Relaxed crystal structures

NaIO4 (P21/c), relaxed in r2SCAN:
{"group": "P2_1/c", "cell": {"a": 6.836, "b": 4.882, "c": 5.473, "beta": 123.45}, "sites": [["I", "2a", 0, 0, 0], ["Na", "2b", 0.5, 0, 0], ["O", "4e", 0.1284, 0.2495, 0.3391], ["O", "4e", 0.2828, 0.8463, 0.188]]}

Mg2I2O9 (P1), relaxed in r2SCAN:
{"group": "P1", "cell": {"a": 4.979, "b": 4.999, "c": 6.855, "alpha": 95.55, "beta": 75.37, "gamma": 118.64}, "sites": [["I", "1a", 0.273, 0.667, 0.181], ["I", "1a", 0.7392, 0.3508, 0.8366], ["Mg", "1a", 0.8196, -0.0281, 0.4957], ["Mg", "1a", 0.4765, 0.3198, 0.4862], ["O", "1a", 0.6391, -0.0061, 0.0113], ["O", "1a", 0.0076, 0.6528, -0.001], ["O", "1a", 0.3648, 0.3647, 0.0163], ["O", "1a", 0.5239, 0.6698, 0.3378], ["O", "1a", 0.2043, 0.963, 0.3297], ["O", "1a", 0.9167, 0.3491, 0.322], ["O", "1a", 0.7698, 0.636, 0.6746], ["O", "1a", 0.0673, 0.298, 0.685], ["O", "1a", 0.4841, 0.0574, 0.6857]]}

NaIO4 (P21212), relaxed in r2SCAN:
{"group": "P2_12_12", "cell": {"a": 4.615, "b": 4.904, "c": 6.641}, "sites": [["I", "2a", 0, 0, 0.8936], ["Na", "2b", 0, 0.5, 0.5387], ["O", "4c", 0.2333, 0.172, 0.1081], ["O", "4c", 0.2164, 0.1673, 0.7077]]}

NaIO4 (Pnc2), relaxed in r2SCAN:
{"group": "Pnc2", "cell": {"a": 5.767, "b": 4.841, "c": 5.478}, "sites": [["I", "2a", 0, 0, 0], ["Na", "2b", 0.5, 0, 0.3444], ["O", "4c", 0.1315, 0.2499, 0.256], ["O", "4c", 0.2757, 0.8365, 0.0138]]}

CaI2O8 (P-1), relaxed in r2SCAN:
{"group": "P-1", "cell": {"a": 6.937, "b": 4.884, "c": 5.374, "alpha": 90.28, "beta": 126.31, "gamma": 87.65}, "sites": [["I", "1a", 0, 0, 0], ["I", "1g", 0, 0.5, 0.5], ["Ca", "1d", 0.5, 0, 0], ["O", "2i", 0.129, 0.1998, 0.3852], ["O", "2i", 0.1312, 0.2757, 0.8749], ["O", "2i", 0.2883, 0.8321, 0.195], ["O", "2i", 0.29, 0.6329, 0.6986]]}

NaIO4 (P21/c), relaxed in HSE06:
{"group": "P2_1/c", "cell": {"a": 6.854, "b": 4.89, "c": 5.44, "beta": 122.73}, "sites": [["I", "2a", 0, 0, 0], ["Na", "2b", 0.5, 0, 0], ["O", "4e", 0.1192, 0.2615, 0.3227], ["O", "4e", 0.281, 0.8545, 0.1909]]}
